Relaxed structures from a DFT study of an adatom of O on free-standing monolayer arsenene (buckled honeycomb)

They can include metastable forms and reference structures, such as a clean host or a free molecule. Learned potentials proposed many of the starting structures, and made any amorphous part.

A slab (As72O, charge +2), relaxed in r2SCAN+rVV10:
73
Lattice="21.371 0 0 -10.6855 18.5078 0 0 0 17" pbc="T T F"
As 0.002 18.499 7.145
As 14.271 0.013 7.18
As 8.924 3.095 7.176
As 12.526 3.111 7.192
As 7.14 6.185 7.183
As 10.743 6.205 7.201
As 5.336 9.261 7.158
As 8.956 9.296 7.201
As 3.538 12.326 7.179
As 7.147 12.354 7.188
As 1.761 15.404 7.172
As 5.376 15.441 7.225
As 3.545 6.169 7.371
As 14.313 6.199 7.397
As 1.733 9.207 7.37
As 12.524 9.298 7.398
As -0.044 12.309 7.356
As -1.843 15.402 7.358
As -3.571 18.495 7.36
As 17.845 0.016 7.513
As 5.34 3.085 7.462
As 16.108 3.11 7.451
As 10.748 12.398 7.455
As 8.938 15.45 7.516
As -3.519 6.158 7.62
As -1.792 9.22 7.558
As -5.319 9.268 7.553
As -3.596 12.346 7.554
As -7.112 12.383 7.617
As -0.009 6.064 7.697
As -5.437 15.47 7.689
As 3.538 0.064 7.941
As -1.724 3.028 7.855
As 1.821 3.035 7.943
As -8.924 15.505 7.856
As 10.672 18.501 8.333
As 12.44 1.012 8.539
As 7.093 10.276 8.55
As 8.958 1.044 8.596
As 10.694 4.113 8.556
As 7.209 4.166 8.639
As 5.379 7.242 8.607
As 8.906 7.212 8.562
As 3.577 10.282 8.607
As 5.307 13.338 8.563
As 1.785 13.374 8.617
As 3.514 16.442 8.557
As 0.005 16.471 8.594
As 15.912 0.981 8.738
As 14.198 4.088 8.721
As 12.431 7.182 8.71
As 10.638 10.26 8.726
As 8.803 13.3 8.743
As 0.024 10.298 8.827
As -1.758 13.387 8.82
As 7.014 16.394 8.796
As 5.546 1.081 8.942
As 3.704 4.264 8.948
As 1.838 7.216 8.867
As 15.984 7.186 8.92
As 14.212 10.258 8.919
As -3.516 16.497 8.854
As 17.729 4.107 9.031
As -1.79 7.208 9.032
As -3.568 10.285 8.958
As 12.422 13.309 9.032
As -5.341 13.363 9.027
As 19.296 0.979 9.251
As -0.005 4.125 9.271
As 10.495 16.229 9.256
As -7.113 16.449 9.268
As 2.399 1.388 9.732
O 0.851 0.495 9.855

A slab (As72O, charge +2), relaxed in r2SCAN+rVV10:
73
Lattice="21.371 0 0 -10.6855 18.5078 0 0 0 17" pbc="T T F"
As 8.902 15.12 7.042
As 0.046 0.226 7.565
As 17.762 0.224 7.57
As -1.782 3.304 7.754
As 6.994 12.249 7.903
As 10.813 12.248 7.902
As 1.81 3.117 7.967
As 15.999 3.117 7.972
As 8.904 9.197 7.965
As 5.349 3.052 8.15
As 7.109 6.132 8.094
As 10.701 6.132 8.095
As 3.543 6.179 8.139
As 14.265 6.179 8.143
As -3.578 6.277 8.116
As 0.015 6.278 8.113
As 5.291 9.226 8.137
As 12.518 9.225 8.139
As 8.905 3.029 8.207
As 12.461 3.052 8.154
As -7.073 18.439 8.179
As 3.512 18.438 8.186
As -5.321 9.306 8.319
As 1.758 9.306 8.317
As -8.798 15.337 8.323
As 5.236 15.337 8.331
As -1.782 9.327 8.377
As -7.059 12.355 8.355
As 3.496 12.355 8.356
As -3.555 18.466 8.357
As -0.006 18.466 8.359
As -3.554 12.366 8.542
As -0.009 12.367 8.542
As -5.361 15.373 8.479
As -1.781 15.391 8.534
As 1.8 15.373 8.482
As 7.466 16.49 8.508
As 10.345 16.49 8.502
As 8.904 13.44 8.923
As 19.591 1.152 8.951
As 1.673 1.008 9.278
As 16.136 1.008 9.284
As -0.027 4.109 9.301
As 17.836 4.109 9.304
As 8.904 7.195 9.423
As 7.172 10.262 9.369
As 10.636 10.263 9.369
As 3.526 4.087 9.466
As 7.114 4.115 9.527
As 10.695 4.115 9.529
As 14.283 4.087 9.47
As 5.357 7.164 9.505
As 12.451 7.164 9.508
As 5.294 1.057 9.612
As 12.514 1.056 9.617
As -1.781 7.162 9.575
As 1.791 7.175 9.577
As 16.018 7.176 9.58
As 5.467 13.26 9.588
As 12.341 13.262 9.584
As 8.904 1.054 9.7
As 3.616 10.245 9.652
As 14.192 10.246 9.653
O 8.909 16.668 9.658
As -3.581 10.245 9.813
As 0.018 10.245 9.812
As -7.187 16.521 9.754
As -3.593 16.487 9.839
As 0.03 16.487 9.841
As 3.623 16.52 9.76
As -5.394 13.349 9.892
As 1.831 13.348 9.894
As -1.781 13.368 9.958

A slab (As72O, charge +2), relaxed in r2SCAN+rVV10:
73
Lattice="21.371 0 0 -10.6855 18.5078 0 0 0 17" pbc="T T F"
As 14.265 0.005 7.167
As 8.917 3.091 7.216
As 12.518 3.104 7.193
As 7.133 6.176 7.238
As 10.731 6.194 7.212
As 5.33 9.247 7.206
As 8.942 9.279 7.211
As 3.531 12.317 7.202
As 7.133 12.334 7.186
As 1.753 15.399 7.183
As 5.365 15.43 7.21
As -0.005 18.496 7.162
As 16.109 3.105 7.421
As 3.55 6.167 7.428
As 14.309 6.191 7.366
As 1.736 9.205 7.403
As 12.515 9.287 7.361
As -0.045 12.308 7.367
As 10.736 12.384 7.409
As -1.848 15.403 7.362
As -3.575 18.497 7.382
As 17.848 0.012 7.477
As 5.34 3.086 7.51
As -1.785 9.215 7.547
As -5.318 9.261 7.505
As -3.594 12.342 7.523
As 8.927 15.436 7.465
As -3.513 6.154 7.591
As -7.115 12.376 7.56
As 0 6.063 7.709
As -5.44 15.469 7.661
As -1.716 3.028 7.838
As -8.929 15.499 7.797
As 3.534 0.065 7.939
As 1.828 3.037 7.965
As 10.671 18.503 8.301
As 12.451 0.995 8.542
As 8.962 1.022 8.626
As 10.708 4.097 8.577
As 8.92 7.199 8.592
As 3.58 10.275 8.646
As 7.104 10.266 8.574
As 5.314 13.329 8.567
As 1.785 13.364 8.635
As 3.522 16.43 8.554
As 0.004 16.456 8.608
As 15.924 0.966 8.71
As 7.217 4.147 8.694
As 14.211 4.076 8.701
As 5.388 7.23 8.669
As 12.445 7.171 8.691
As 10.65 10.25 8.703
As 8.812 13.287 8.711
As 0.018 10.288 8.84
As -1.766 13.371 8.816
As 7.025 16.379 8.76
As 1.835 7.209 8.906
As 15.99 7.174 8.88
As 14.218 10.245 8.867
As -3.572 10.268 8.925
As -3.527 16.476 8.857
As 5.538 1.057 8.97
As 17.734 4.095 9.003
As 3.707 4.251 8.997
As -1.794 7.193 9.023
As -5.346 13.342 8.983
As 12.424 13.294 8.972
As 19.298 0.963 9.224
As 10.496 16.211 9.193
As -7.125 16.421 9.233
As -0.008 4.111 9.281
As 2.389 1.362 9.741
O 0.84 0.471 9.838

A slab (As72O), relaxed in r2SCAN+rVV10:
73
Lattice="21.371 0 0 -10.6855 18.5078 0 0 0 17" pbc="T T F"
As 5.339 9.25 7.14
As 3.536 12.322 7.139
As 1.754 15.408 7.139
As -0.006 18.505 7.14
As 14.265 0.01 7.174
As 8.907 3.088 7.185
As 12.507 3.099 7.17
As 7.129 6.169 7.184
As 10.72 6.189 7.168
As 8.938 9.281 7.172
As 7.142 12.348 7.175
As 5.362 15.433 7.213
As 14.294 6.182 7.306
As 1.737 9.201 7.3
As 12.501 9.288 7.308
As -0.044 12.313 7.269
As -1.849 15.41 7.302
As 16.099 3.092 7.4
As 3.55 6.159 7.358
As -1.789 9.213 7.428
As -5.331 9.261 7.411
As -3.602 12.351 7.43
As 10.728 12.395 7.403
As -3.576 18.502 7.36
As 17.839 0.003 7.514
As 5.324 3.073 7.469
As -3.521 6.141 7.507
As -7.127 12.387 7.51
As 8.923 15.447 7.516
As -0.004 6.05 7.63
As -5.447 15.478 7.633
As -1.721 3.009 7.823
As -8.939 15.511 7.826
As 3.529 0.054 7.939
As 1.813 3.028 7.937
As 10.662 18.494 8.343
As 12.458 1.021 8.509
As 10.709 4.121 8.522
As 8.924 7.212 8.522
As 3.581 10.286 8.539
As 7.114 10.278 8.51
As 5.315 13.337 8.52
As 1.79 13.371 8.539
As 3.523 16.442 8.519
As 0.014 16.465 8.54
As 8.975 1.045 8.577
As 14.219 4.105 8.644
As 7.211 4.162 8.625
As 5.393 7.249 8.576
As 12.456 7.19 8.615
As 10.665 10.26 8.647
As 15.929 0.997 8.704
As 0.024 10.3 8.702
As 8.828 13.296 8.706
As -1.753 13.377 8.703
As 1.838 7.229 8.79
As 16.005 7.197 8.773
As -3.558 10.283 8.791
As 14.236 10.261 8.774
As 7.019 16.391 8.774
As -3.505 16.484 8.792
As 5.55 1.077 8.923
As 17.747 4.126 8.937
As 3.708 4.268 8.921
As -1.784 7.217 8.896
As 12.447 13.306 8.94
As -5.326 13.353 8.899
As 19.304 0.991 9.233
As 0.004 4.14 9.218
As 10.511 16.222 9.235
As -7.098 16.44 9.221
As 2.399 1.385 9.707
O 0.852 0.493 9.861

A slab (As72O), relaxed in r2SCAN+rVV10:
73
Lattice="21.371 0 0 -10.6855 18.5078 0 0 0 17" pbc="T T F"
As -0.001 0.168 7.141
As -8.761 15.341 7.146
As 8.76 15.341 7.145
As 3.579 0.011 7.302
As 17.791 0.011 7.302
As -1.798 3.117 7.349
As 1.797 3.117 7.348
As 10.685 12.32 7.304
As 7.134 0.001 7.401
As 10.685 0.001 7.431
As 14.236 0.002 7.401
As 5.348 3.095 7.398
As 8.907 3.087 7.424
As 12.464 3.087 7.425
As 16.022 3.095 7.399
As -3.567 6.178 7.417
As -0.001 6.184 7.401
As 3.565 6.178 7.415
As 7.123 6.171 7.427
As 10.685 6.168 7.425
As 14.247 6.171 7.429
As -5.34 9.249 7.421
As 5.339 9.249 7.418
As 8.899 9.247 7.401
As 12.471 9.247 7.402
As -1.781 9.257 7.425
As 1.78 9.257 7.423
As -7.105 12.311 7.356
As -3.551 12.334 7.408
As -0.001 12.34 7.427
As 3.55 12.334 7.406
As 7.105 12.311 7.354
As -5.309 15.423 7.356
As -1.774 15.425 7.423
As 1.773 15.425 7.422
As 5.308 15.423 7.354
As 10.685 16.454 8.216
As 1.761 1.014 8.65
As 19.609 1.014 8.65
As 5.321 1.018 8.738
As 16.049 1.018 8.739
As 0 4.103 8.732
As 10.685 10.308 8.74
As -5.353 13.374 8.74
As 5.352 13.374 8.738
As 8.909 13.393 8.654
As 12.46 13.393 8.655
As -7.148 16.446 8.654
As 7.147 16.446 8.653
As 8.898 1.03 8.793
As 12.472 1.03 8.793
As 3.558 4.109 8.766
As 7.12 4.11 8.79
As 10.685 4.114 8.798
As 14.25 4.109 8.792
As 17.812 4.109 8.767
As -1.779 7.195 8.787
As 1.778 7.195 8.786
As 5.34 7.2 8.795
As 8.906 7.204 8.792
As 12.463 7.204 8.793
As 16.03 7.199 8.798
As -3.564 10.286 8.791
As 0 10.283 8.797
As 3.563 10.286 8.789
As 7.126 10.289 8.77
As 14.244 10.289 8.772
As -1.785 13.368 8.792
As 1.784 13.368 8.791
As -3.569 16.453 8.773
As 0 16.451 8.801
As 3.568 16.453 8.772
O 10.684 16.457 9.859

A slab (As72O), relaxed in r2SCAN+rVV10:
73
Lattice="21.371 0 0 -10.6855 18.5078 0 0 0 17" pbc="T T F"
As 5.222 15.351 7.139
As 17.839 0.186 7.165
As 9.085 15.352 7.169
As 14.252 0.027 7.323
As 7.154 12.328 7.309
As 0.05 0.022 7.362
As -1.739 3.131 7.414
As 16.038 3.135 7.405
As 5.362 9.25 7.421
As 8.942 9.253 7.439
As 3.562 12.318 7.364
As 10.741 12.32 7.408
As -8.837 15.431 7.435
As 1.762 15.433 7.378
As 3.6 0.009 7.495
As 7.145 0.007 7.523
As 10.693 0.012 7.458
As 1.812 3.102 7.476
As 5.369 3.091 7.505
As 8.926 3.094 7.495
As 12.486 3.109 7.457
As -3.539 6.198 7.492
As 0.024 6.186 7.491
As 3.583 6.175 7.483
As 7.151 6.172 7.475
As 10.716 6.18 7.494
As 14.272 6.192 7.503
As -5.317 9.268 7.535
As -1.765 9.266 7.514
As 1.794 9.255 7.464
As 12.504 9.259 7.504
As -7.082 12.342 7.511
As -3.542 12.347 7.533
As 0.003 12.341 7.464
As -5.31 15.432 7.528
As -1.773 15.433 7.502
As 7.145 16.461 8.218
As 16.072 1.015 8.678
As 19.589 1.017 8.696
As 5.373 13.404 8.651
As 8.915 13.404 8.676
As 3.616 16.452 8.659
As 10.675 16.453 8.706
As 1.778 1.027 8.818
As 12.52 1.022 8.781
As 0.02 4.117 8.841
As 14.277 4.111 8.834
As 17.833 4.105 8.803
As 5.371 7.22 8.831
As 8.923 7.218 8.842
As 3.595 10.303 8.791
As 7.145 10.322 8.756
As 10.698 10.3 8.828
As 1.826 13.386 8.764
As 12.471 13.384 8.82
As 0.043 16.461 8.824
As 5.362 1.042 8.886
As 8.943 1.04 8.868
As 3.583 4.124 8.863
As 7.15 4.129 8.866
As 10.716 4.118 8.857
As -1.754 7.203 8.875
As 1.809 7.213 8.854
As 12.488 7.207 8.877
As 16.055 7.199 8.887
As -3.532 10.291 8.904
As 0.036 10.298 8.854
As 14.265 10.295 8.895
As -5.322 13.378 8.902
As -1.742 13.378 8.875
As -7.111 16.463 8.868
As -3.532 16.461 8.898
O 7.129 16.454 9.861

A slab (As72O, charge +1, net moment 1 μB), relaxed in r2SCAN+rVV10:
73
Lattice="21.371 0 0 -10.6855 18.5078 0 0 0 17" pbc="T T F"
As 0.003 18.5 7.14
As 14.27 0.011 7.189
As 8.919 3.094 7.176
As 12.52 3.106 7.197
As 7.135 6.181 7.194
As 10.734 6.198 7.208
As 5.336 9.256 7.17
As 8.948 9.287 7.212
As 3.535 12.322 7.176
As 7.143 12.347 7.198
As 1.758 15.403 7.164
As 5.367 15.435 7.228
As -0.045 12.306 7.335
As -1.844 15.4 7.332
As -3.573 18.495 7.343
As 3.545 6.167 7.38
As 14.304 6.19 7.388
As 1.732 9.203 7.363
As 12.512 9.289 7.387
As 10.736 12.39 7.446
As 17.842 0.01 7.525
As 5.329 3.081 7.457
As 16.104 3.102 7.453
As -1.792 9.213 7.531
As -5.325 9.26 7.52
As -3.598 12.341 7.513
As 8.927 15.445 7.52
As -3.521 6.149 7.603
As -7.12 12.377 7.581
As -0.009 6.058 7.695
As -5.443 15.468 7.657
As -8.934 15.503 7.839
As 3.53 0.057 7.93
As -1.724 3.019 7.862
As 1.815 3.031 7.949
As 10.668 18.494 8.341
As 12.447 1.011 8.532
As 10.698 4.109 8.55
As 3.518 16.439 8.547
As 8.964 1.04 8.575
As 7.209 4.157 8.628
As 5.387 7.241 8.607
As 8.912 7.207 8.563
As 3.579 10.284 8.595
As 7.102 10.276 8.552
As 5.311 13.337 8.554
As 1.788 13.373 8.594
As 0.007 16.467 8.568
As 15.922 0.983 8.738
As 14.207 4.09 8.711
As 12.441 7.181 8.696
As 10.65 10.26 8.714
As 8.816 13.298 8.738
As 0.025 10.299 8.795
As -1.756 13.384 8.778
As 7.018 16.389 8.792
As -3.513 16.492 8.815
As 5.549 1.074 8.916
As 3.71 4.26 8.94
As 1.841 7.219 8.855
As 15.993 7.188 8.887
As -3.563 10.285 8.909
As 14.223 10.26 8.879
As 17.739 4.111 9.016
As -1.786 7.21 9.003
As 12.435 13.308 8.996
As -5.335 13.36 8.974
As 10.505 16.221 9.245
As -7.105 16.443 9.236
As 19.305 0.978 9.255
As 0.004 4.126 9.267
As 2.405 1.379 9.718
O 0.857 0.486 9.86

A slab (As72O, charge +1, net moment 1 μB), relaxed in r2SCAN+rVV10:
73
Lattice="21.371 0 0 -10.6855 18.5078 0 0 0 17" pbc="T T F"
As 5.335 9.24 7.15
As 7.142 12.338 7.15
As 14.26 0.005 7.174
As 8.915 3.08 7.224
As 12.512 3.097 7.202
As 7.135 6.162 7.208
As 10.732 6.184 7.201
As 8.948 9.273 7.177
As 3.53 12.315 7.154
As 1.749 15.4 7.171
As 5.363 15.43 7.19
As -0.007 18.495 7.182
As 1.733 9.196 7.349
As 12.517 9.282 7.349
As -0.047 12.306 7.338
As 16.102 3.097 7.418
As 3.551 6.153 7.388
As 14.305 6.183 7.358
As 10.743 12.385 7.4
As -1.846 15.401 7.373
As -3.569 18.492 7.41
As 17.843 0.006 7.48
As 5.337 3.07 7.507
As -1.789 9.211 7.512
As -5.32 9.258 7.492
As -3.595 12.343 7.52
As 8.934 15.441 7.472
As -3.518 6.146 7.567
As -7.112 12.377 7.565
As -0.003 6.052 7.674
As -5.435 15.467 7.688
As -1.718 3.015 7.827
As -8.924 15.501 7.825
As 3.541 0.053 7.962
As 1.824 3.024 7.956
As 10.672 18.492 8.318
As 12.459 1.006 8.545
As 7.108 10.273 8.514
As 5.319 13.33 8.516
As 3.529 16.432 8.532
As 8.972 1.036 8.636
As 10.708 4.111 8.569
As 5.389 7.241 8.609
As 8.919 7.209 8.553
As 3.585 10.278 8.575
As 1.796 13.363 8.59
As 0.017 16.457 8.603
As 15.93 0.977 8.704
As 14.216 4.087 8.69
As 7.213 4.159 8.672
As 12.448 7.18 8.67
As 10.653 10.255 8.67
As 8.818 13.291 8.685
As 7.023 16.382 8.744
As 1.839 7.215 8.845
As 0.028 10.288 8.785
As 14.223 10.25 8.849
As -1.752 13.37 8.797
As 15.997 7.181 8.853
As -3.562 10.271 8.894
As -3.512 16.479 8.869
As 5.546 1.069 8.976
As 17.742 4.104 8.977
As 3.705 4.259 8.964
As -1.786 7.2 8.975
As -5.338 13.345 8.983
As 12.429 13.298 8.968
As 19.301 0.972 9.215
As -0.004 4.121 9.249
As 10.498 16.214 9.21
As -7.115 16.43 9.256
As 2.389 1.372 9.734
O 0.842 0.476 9.85

A slab (As72O), relaxed in HSE06:
73
Lattice="21.3954 0 0 -10.6977 18.5289 0 0 0 17" pbc="T T F"
As 10.686 -0.001 7.128
As 5.343 9.257 7.131
As 3.539 12.334 7.12
As 1.753 15.426 7.117
As 14.281 0.012 7.155
As 8.912 3.091 7.185
As 12.518 3.104 7.157
As 7.133 6.173 7.186
As 10.73 6.196 7.16
As 8.947 9.29 7.162
As 7.151 12.362 7.161
As 5.369 15.452 7.194
As 14.309 6.189 7.297
As 1.737 9.208 7.293
As 12.514 9.299 7.3
As -0.046 12.326 7.254
As -1.856 15.429 7.293
As 16.118 3.097 7.393
As 3.552 6.16 7.369
As -1.794 9.222 7.423
As -5.339 9.271 7.406
As -3.609 12.364 7.424
As 10.74 12.411 7.399
As -3.59 18.525 7.371
As 17.862 0.005 7.509
As 5.325 3.074 7.494
As -3.527 6.147 7.506
As -7.138 12.402 7.51
As 8.937 15.467 7.513
As -0.006 6.056 7.634
As -5.456 15.495 7.638
As -1.722 3.012 7.834
As -8.95 15.531 7.839
As 3.531 0.056 7.972
As 1.817 3.032 7.968
As 10.675 18.517 8.375
As 12.472 1.021 8.486
As 10.721 4.125 8.508
As 8.933 7.222 8.51
As 3.584 10.3 8.52
As 7.12 10.291 8.492
As 1.792 13.388 8.513
As 5.32 13.353 8.493
As 0.014 16.483 8.517
As 3.526 16.461 8.49
As 8.987 1.045 8.57
As 14.233 4.109 8.627
As 7.221 4.169 8.628
As 12.468 7.198 8.6
As 5.398 7.26 8.571
As 10.675 10.271 8.633
As 15.944 0.997 8.686
As 0.023 10.313 8.686
As 8.835 13.311 8.692
As -1.755 13.392 8.686
As 1.837 7.24 8.786
As 16.02 7.205 8.761
As -3.563 10.295 8.78
As 14.25 10.271 8.764
As 7.023 16.408 8.756
As -3.508 16.5 8.788
As 5.558 1.078 8.944
As 17.762 4.13 8.931
As 3.712 4.277 8.941
As -1.789 7.227 8.889
As 12.458 13.317 8.936
As -5.332 13.365 8.892
As 19.315 0.992 9.237
As -0.002 4.152 9.227
As 10.518 16.233 9.241
As -7.102 16.45 9.232
As 2.396 1.385 9.732
O 0.851 0.497 9.883

A slab (As72O, charge -1, net moment 1 μB), relaxed in r2SCAN+rVV10:
73
Lattice="21.371 0 0 -10.6855 18.5078 0 0 0 17" pbc="T T F"
As -1.782 9.257 7.021
As -3.578 12.36 7.038
As 0.016 12.36 7.037
As 0.013 6.151 7.109
As 17.796 6.15 7.112
As 1.8 9.246 7.062
As 5.353 9.241 7.142
As 12.457 9.242 7.147
As 16.009 9.246 7.067
As 3.591 12.341 7.1
As 14.215 12.344 7.104
As -8.894 15.423 7.144
As -1.78 15.45 7.109
As 5.317 15.411 7.135
As 7.116 0.006 7.219
As 10.696 0.007 7.22
As 8.906 3.08 7.245
As 19.591 3.077 7.236
As 3.571 6.143 7.168
As 14.24 6.143 7.174
As 7.129 6.151 7.211
As 10.682 6.151 7.214
As 8.906 9.249 7.189
As 7.143 12.351 7.189
As 10.666 12.352 7.192
As -5.377 15.464 7.152
As 1.815 15.461 7.15
As 3.519 0.01 7.287
As 14.293 0.011 7.289
As 1.771 3.043 7.276
As 16.038 3.043 7.281
As 5.338 3.067 7.256
As 12.473 3.067 7.26
As 8.904 15.455 7.384
As 7.18 18.48 7.492
As 10.63 18.477 7.488
As -1.78 7.226 8.426
As -3.558 10.293 8.39
As -0.002 10.292 8.388
As -5.35 13.362 8.446
As -1.78 13.355 8.412
As 1.788 13.36 8.445
As 1.77 7.221 8.471
As 5.332 7.204 8.536
As 12.478 7.205 8.541
As 16.041 7.221 8.475
As 3.545 10.277 8.465
As 7.107 10.281 8.534
As 10.702 10.282 8.537
As 14.264 10.28 8.47
As 5.332 13.395 8.502
As 12.475 13.4 8.504
As -3.551 16.423 8.528
As -0.008 16.423 8.527
As 5.344 1.007 8.622
As 8.905 1.012 8.594
As 12.467 1.006 8.624
As 3.555 4.127 8.596
As 7.123 4.112 8.607
As 10.687 4.112 8.609
As 14.256 4.127 8.602
As -0.012 4.163 8.567
As 17.824 4.162 8.569
As 8.904 7.202 8.57
As 8.904 13.327 8.618
As -7.18 16.41 8.566
As 3.618 16.408 8.565
As 1.794 1.039 8.725
As 16.017 1.04 8.73
As 19.592 1.157 8.787
As 7.384 16.533 9.048
As 10.443 16.522 9.031
O 8.905 17.021 9.979

A slab (As72O, charge -1, net moment 1 μB), relaxed in r2SCAN+rVV10:
73
Lattice="21.371 0 0 -10.6855 18.5078 0 0 0 17" pbc="T T F"
As -1.782 3.382 7.182
As -10.43 18.361 7.187
As 6.867 18.361 7.19
As 1.803 3.099 7.465
As 16.006 3.098 7.471
As -3.585 6.209 7.548
As 0.023 6.209 7.545
As 8.904 15.4 7.474
As 3.606 0.002 7.554
As 14.203 0.003 7.56
As 5.364 3.087 7.646
As 3.574 6.188 7.641
As 14.236 6.188 7.647
As -1.781 9.269 7.629
As -8.883 15.386 7.556
As -5.333 15.42 7.638
As 1.771 15.421 7.64
As 5.321 15.387 7.559
As 7.132 0.009 7.664
As 10.678 0.009 7.667
As 8.905 3.092 7.706
As 12.446 3.087 7.652
As 7.138 6.179 7.719
As 10.672 6.179 7.722
As 8.905 9.241 7.722
As 1.791 9.26 7.654
As 5.348 9.254 7.7
As 12.461 9.253 7.704
As 16.018 9.26 7.658
As -3.561 12.342 7.674
As -0.001 12.343 7.673
As 3.564 12.332 7.661
As 7.115 12.324 7.65
As 10.695 12.323 7.651
As 14.245 12.331 7.663
As -1.781 15.425 7.678
As 19.59 1.031 8.166
As 1.722 1.005 8.78
As 16.088 1.005 8.786
As -0.052 4.079 8.776
As 17.863 4.079 8.779
As 7.13 16.518 8.786
As 10.68 16.519 8.784
As 3.517 4.09 8.943
As 14.292 4.09 8.949
As -1.78 7.17 8.935
As -7.149 16.469 8.944
As 3.587 16.468 8.949
As 5.342 1.027 9.005
As 12.466 1.027 9.011
As 1.777 7.202 8.997
As 16.033 7.202 9.002
As -3.559 10.271 9.02
As -0.002 10.271 9.018
As 3.553 10.288 9.043
As 14.256 10.288 9.046
As -5.352 13.377 9.025
As -1.781 13.368 9.043
As 1.79 13.376 9.025
As 5.339 13.37 9.008
As 8.905 13.42 8.951
As 12.471 13.371 9.008
As -3.574 16.458 9.027
As 0.011 16.457 9.029
As 8.904 1.021 9.05
As 7.108 4.105 9.065
As 10.7 4.104 9.068
As 5.325 7.192 9.061
As 8.904 7.2 9.107
As 12.484 7.192 9.066
As 7.121 10.302 9.065
As 10.688 10.302 9.067
O 19.593 1.036 9.818

A slab (As72O, charge -1, net moment 1 μB), relaxed in r2SCAN+rVV10:
73
Lattice="21.371 0 0 -10.6855 18.5078 0 0 0 17" pbc="T T F"
As 3.559 12.319 7.148
As 1.763 15.424 7.142
As 10.69 -0.002 7.153
As 14.263 0.009 7.214
As 8.918 3.078 7.179
As 12.505 3.091 7.186
As 7.124 6.178 7.177
As 10.721 6.188 7.179
As 5.341 9.26 7.155
As 8.931 9.284 7.187
As -0.038 12.315 7.227
As 7.137 12.342 7.216
As 14.291 6.179 7.3
As 1.744 9.197 7.294
As 12.5 9.285 7.305
As -1.845 15.415 7.286
As 5.373 15.438 7.279
As 5.318 3.071 7.443
As 16.099 3.083 7.394
As 3.546 6.152 7.356
As -1.792 9.205 7.389
As -5.335 9.263 7.379
As -3.612 12.351 7.387
As 10.72 12.4 7.394
As -3.578 18.501 7.352
As -3.528 6.155 7.467
As -7.114 12.372 7.472
As 17.843 -0.001 7.569
As -0.001 6.045 7.63
As 8.919 15.446 7.562
As -5.447 15.479 7.621
As -1.704 2.992 7.818
As -8.948 15.532 7.804
As 3.506 0.063 7.94
As 1.796 2.998 7.949
As 10.642 18.484 8.322
As 12.452 1.023 8.537
As 10.706 4.115 8.526
As 8.917 7.211 8.523
As 3.579 10.293 8.545
As 7.111 10.269 8.54
As 1.779 13.367 8.515
As 0.018 16.454 8.539
As 8.969 1.046 8.573
As 14.236 4.109 8.644
As 7.199 4.157 8.599
As 5.39 7.235 8.574
As 12.46 7.191 8.613
As 10.675 10.27 8.645
As 5.313 13.325 8.558
As 3.512 16.443 8.554
As 15.932 1.018 8.737
As 16.019 7.197 8.745
As -3.559 10.284 8.748
As 0.018 10.308 8.666
As 8.851 13.286 8.738
As -1.746 13.37 8.663
As 1.835 7.227 8.783
As 14.246 10.272 8.751
As 7.029 16.394 8.834
As -3.507 16.479 8.775
As 5.55 1.085 8.907
As 17.755 4.135 8.898
As 3.719 4.258 8.911
As -1.798 7.226 8.862
As -5.323 13.339 8.863
As 12.455 13.316 8.897
As 0.004 4.13 9.214
As -7.105 16.445 9.199
As 19.315 1.022 9.259
As 10.542 16.205 9.25
As 2.383 1.37 9.726
O 0.847 0.464 9.858

A slab (As72O, charge -1, net moment 1 μB), relaxed in HSE06:
73
Lattice="21.3954 0 0 -10.6977 18.5289 0 0 0 17" pbc="T T F"
As -1.781 3.401 7.21
As -10.429 18.377 7.203
As 6.867 18.377 7.196
As 3.602 0.01 7.539
As 14.228 0.01 7.526
As 1.801 3.102 7.501
As 16.03 3.102 7.487
As 17.806 6.205 7.545
As 5.338 15.406 7.527
As 8.916 15.421 7.483
As 12.492 15.407 7.534
As 7.137 0.018 7.608
As 10.69 0.017 7.601
As 5.364 3.096 7.644
As 12.464 3.096 7.631
As 0.025 6.205 7.552
As 14.252 6.19 7.638
As -1.782 9.267 7.578
As 1.8 9.262 7.621
As 16.03 9.263 7.614
As 0.002 12.35 7.587
As 3.576 12.338 7.609
As 7.128 12.336 7.634
As 10.702 12.336 7.634
As 14.254 12.339 7.609
As -3.568 12.351 7.587
As -5.347 15.44 7.566
As -1.784 15.444 7.581
As 1.78 15.439 7.56
As 8.913 3.101 7.683
As 3.577 6.189 7.652
As 7.144 6.186 7.723
As 10.683 6.187 7.717
As 8.914 9.249 7.718
As 5.357 9.259 7.692
As 12.472 9.26 7.685
As 19.613 1.03 8.158
As 1.733 0.995 8.796
As 16.095 0.996 8.784
As -0.054 4.091 8.804
As 17.881 4.091 8.796
As 7.127 16.53 8.783
As 10.701 16.529 8.788
As 14.301 4.095 8.943
As -1.784 7.189 8.913
As -3.561 10.292 8.949
As -5.35 13.391 8.942
As -1.783 13.384 8.942
As 1.785 13.393 8.94
As 8.915 13.428 8.941
As -7.147 16.479 8.899
As -3.573 16.468 8.94
As 0.008 16.469 8.935
As 3.582 16.481 8.89
As 5.358 1.018 8.974
As 8.916 1.011 8.994
As 12.473 1.018 8.961
As 3.528 4.095 8.958
As 10.712 4.104 9.045
As 1.777 7.22 8.987
As 12.499 7.202 9.049
As 16.051 7.219 8.976
As -0.006 10.292 8.951
As 3.551 10.307 9.005
As 10.703 10.315 9.048
As 14.279 10.305 9
As 5.335 13.384 8.966
As 12.494 13.382 8.968
As 7.12 4.104 9.053
As 5.331 7.203 9.059
As 8.916 7.207 9.102
As 7.127 10.316 9.051
O 19.611 1.025 9.804
